Relaxed structures from a DFT study of ZnCl adsorbed on Co(0001)

They can include metastable forms and reference structures, such as a clean host or a free molecule. Learned potentials proposed many of the starting structures, and made any amorphous part.

A slab (ClCo64Zn, net moment 103.8 μB), relaxed in rev-vdW-DF2 with the first 32 atoms held:
66
Lattice="9.913 0 0 -4.9565 8.5849 0 0 0 22.5" pbc="T T F"
Co 0 1.431 6
Co 2.478 1.431 6
Co 4.957 1.431 6
Co 7.435 1.431 6
Co -1.239 3.577 6
Co 1.239 3.577 6
Co 3.717 3.577 6
Co 6.196 3.577 6
Co -2.478 5.723 6
Co 0 5.723 6
Co 2.478 5.723 6
Co 4.957 5.723 6
Co -3.717 7.87 6
Co -1.239 7.87 6
Co 1.239 7.87 6
Co 3.717 7.87 6
Co 1.239 0.715 8.001
Co 3.717 0.715 8.001
Co 6.196 0.715 8.001
Co 8.674 0.715 8.001
Co 0 2.862 8.001
Co 2.478 2.862 8.001
Co 4.957 2.862 8.001
Co 7.435 2.862 8.001
Co -1.239 5.008 8.001
Co 1.239 5.008 8.001
Co 3.717 5.008 8.001
Co 6.196 5.008 8.001
Co -2.478 7.154 8.001
Co 0 7.154 8.001
Co 2.478 7.154 8.001
Co 4.957 7.154 8.001
Co 2.486 1.427 10.039
Co 4.962 1.43 10.041
Co 7.442 1.418 10.023
Co -1.214 3.563 10.04
Co 3.723 3.573 10.042
Co 6.197 3.58 10.034
Co -2.48 5.721 10.034
Co 0.015 5.724 10.023
Co 2.487 5.716 10.038
Co 4.966 5.718 10.044
Co -3.711 7.867 10.042
Co -1.236 7.866 10.041
Co 1.245 7.866 10.037
Co 3.728 7.865 10.038
Co 0.01 1.443 10.056
Co 1.233 3.562 10.056
Co 7.404 2.832 11.93
Co -1.229 5.049 11.93
Co 1.25 0.704 11.975
Co 3.722 0.713 11.982
Co 6.191 0.707 11.978
Co 8.671 0.7 11.972
Co 2.493 2.858 11.975
Co 4.962 2.864 11.997
Co 1.251 5.019 11.972
Co 3.723 5.007 11.982
Co 6.193 5.01 12.024
Co -2.477 7.149 11.997
Co 4.96 7.15 11.982
Co 0.005 7.162 11.978
Co 2.482 7.152 11.979
Co -0.005 2.864 12.089
Zn -2.447 4.275 13.976
Cl -0.379 3.077 14.391

A slab (ClCo64Zn, net moment 103.8 μB), relaxed in rev-vdW-DF2 with the first 32 atoms held:
66
Lattice="9.913 0 0 -4.9565 8.5849 0 0 0 22.5" pbc="T T F"
Co 0 1.431 6
Co 2.478 1.431 6
Co 4.957 1.431 6
Co 7.435 1.431 6
Co -1.239 3.577 6
Co 1.239 3.577 6
Co 3.717 3.577 6
Co 6.196 3.577 6
Co -2.478 5.723 6
Co 0 5.723 6
Co 2.478 5.723 6
Co 4.957 5.723 6
Co -3.717 7.87 6
Co -1.239 7.87 6
Co 1.239 7.87 6
Co 3.717 7.87 6
Co 1.239 0.715 8.001
Co 3.717 0.715 8.001
Co 6.196 0.715 8.001
Co 8.674 0.715 8.001
Co 0 2.862 8.001
Co 2.478 2.862 8.001
Co 4.957 2.862 8.001
Co 7.435 2.862 8.001
Co -1.239 5.008 8.001
Co 1.239 5.008 8.001
Co 3.717 5.008 8.001
Co 6.196 5.008 8.001
Co -2.478 7.154 8.001
Co 0 7.154 8.001
Co 2.478 7.154 8.001
Co 4.957 7.154 8.001
Co 0.008 1.426 10.043
Co 2.486 1.429 10.047
Co 4.965 1.426 10.041
Co 7.443 1.426 10.042
Co -1.23 3.572 10.042
Co 1.246 3.57 10.039
Co 3.726 3.57 10.039
Co 6.204 3.572 10.041
Co -2.47 5.718 10.041
Co 0.005 5.719 10.038
Co 2.486 5.719 10.036
Co 4.968 5.719 10.039
Co -3.712 7.864 10.047
Co -1.23 7.864 10.048
Co 1.245 7.867 10.038
Co 3.727 7.867 10.039
Co 1.243 0.713 11.987
Co 3.723 0.713 11.986
Co 6.203 0.708 11.982
Co 8.677 0.708 11.983
Co 0.008 2.863 11.983
Co 2.483 2.868 11.996
Co 4.959 2.863 11.982
Co 7.44 2.858 11.98
Co -1.229 5.006 11.982
Co 1.244 5.004 11.983
Co 3.722 5.005 11.983
Co 6.196 5.005 11.982
Co 0.012 7.147 11.996
Co 4.954 7.147 11.996
Co -2.473 7.15 11.986
Co 2.484 7.152 11.983
Zn 2.479 5.724 14.053
Cl 2.494 5.709 16.168

A slab (ClCo64Zn, net moment 103.8 μB), relaxed in rev-vdW-DF2 with the first 32 atoms held:
66
Lattice="9.913 0 0 -4.9565 8.5849 0 0 0 22.5" pbc="T T F"
Co 0 1.431 6
Co 2.478 1.431 6
Co 4.957 1.431 6
Co 7.435 1.431 6
Co -1.239 3.577 6
Co 1.239 3.577 6
Co 3.717 3.577 6
Co 6.196 3.577 6
Co -2.478 5.723 6
Co 0 5.723 6
Co 2.478 5.723 6
Co 4.957 5.723 6
Co -3.717 7.87 6
Co -1.239 7.87 6
Co 1.239 7.87 6
Co 3.717 7.87 6
Co 1.239 0.715 8.001
Co 3.717 0.715 8.001
Co 6.196 0.715 8.001
Co 8.674 0.715 8.001
Co 0 2.862 8.001
Co 2.478 2.862 8.001
Co 4.957 2.862 8.001
Co 7.435 2.862 8.001
Co -1.239 5.008 8.001
Co 1.239 5.008 8.001
Co 3.717 5.008 8.001
Co 6.196 5.008 8.001
Co -2.478 7.154 8.001
Co 0 7.154 8.001
Co 2.478 7.154 8.001
Co 4.957 7.154 8.001
Co 0.009 1.427 10.043
Co 2.488 1.426 10.044
Co 4.963 1.426 10.044
Co 7.441 1.427 10.043
Co -1.231 3.571 10.038
Co 1.249 3.573 10.044
Co 3.726 3.572 10.042
Co 6.203 3.573 10.044
Co -2.472 5.717 10.036
Co 0.01 5.717 10.037
Co 2.486 5.717 10.044
Co 4.966 5.717 10.044
Co -3.711 7.866 10.038
Co -1.231 7.867 10.036
Co 1.249 7.866 10.039
Co 3.725 7.864 10.043
Co 1.246 0.709 11.985
Co 3.723 0.701 11.993
Co 6.199 0.709 11.986
Co 8.679 0.713 11.985
Co 0.004 2.862 11.985
Co 2.483 2.858 11.981
Co 4.963 2.858 11.982
Co 7.442 2.862 11.986
Co -1.235 5.001 11.983
Co 1.235 5.01 11.993
Co 3.723 5.005 11.982
Co 6.211 5.01 11.993
Co -2.476 7.153 11.982
Co 0.008 7.154 11.983
Co 2.48 7.151 11.985
Co 4.965 7.152 11.985
Zn -1.235 6.433 14.049
Cl -1.229 6.438 16.163

A slab (ClCo64Zn, net moment 103.8 μB), relaxed in rev-vdW-DF2 with the first 32 atoms held:
66
Lattice="9.913 0 0 -4.9565 8.5849 0 0 0 22.5" pbc="T T F"
Co 0 1.431 6
Co 2.478 1.431 6
Co 4.957 1.431 6
Co 7.435 1.431 6
Co -1.239 3.577 6
Co 1.239 3.577 6
Co 3.717 3.577 6
Co 6.196 3.577 6
Co -2.478 5.723 6
Co 0 5.723 6
Co 2.478 5.723 6
Co 4.957 5.723 6
Co -3.717 7.87 6
Co -1.239 7.87 6
Co 1.239 7.87 6
Co 3.717 7.87 6
Co 1.239 0.715 8.001
Co 3.717 0.715 8.001
Co 6.196 0.715 8.001
Co 8.674 0.715 8.001
Co 0 2.862 8.001
Co 2.478 2.862 8.001
Co 4.957 2.862 8.001
Co 7.435 2.862 8.001
Co -1.239 5.008 8.001
Co 1.239 5.008 8.001
Co 3.717 5.008 8.001
Co 6.196 5.008 8.001
Co -2.478 7.154 8.001
Co 0 7.154 8.001
Co 2.478 7.154 8.001
Co 4.957 7.154 8.001
Co 0.009 1.424 10.043
Co 2.485 1.425 10.036
Co 4.967 1.425 10.037
Co 7.443 1.424 10.043
Co -1.231 3.571 10.043
Co 1.246 3.573 10.038
Co 3.726 3.574 10.036
Co 6.205 3.573 10.038
Co -2.472 5.719 10.043
Co 0.009 5.719 10.043
Co 2.488 5.718 10.043
Co 4.964 5.718 10.044
Co -3.71 7.865 10.044
Co -1.231 7.862 10.037
Co 1.249 7.865 10.043
Co 3.726 7.864 10.042
Co 1.254 0.717 11.993
Co 3.722 0.707 11.981
Co 6.191 0.717 11.992
Co 8.679 0.712 11.981
Co 0.008 2.859 11.984
Co 2.48 2.86 11.982
Co 4.964 2.861 11.983
Co 7.436 2.858 11.984
Co -1.234 5.004 11.984
Co 1.246 5.001 11.984
Co 3.723 4.993 11.992
Co 6.199 5.001 11.986
Co -2.471 7.153 11.985
Co 0.004 7.154 11.984
Co 2.483 7.15 11.981
Co 4.962 7.15 11.982
Zn 3.722 2.136 14.048
Cl 3.723 2.12 16.163
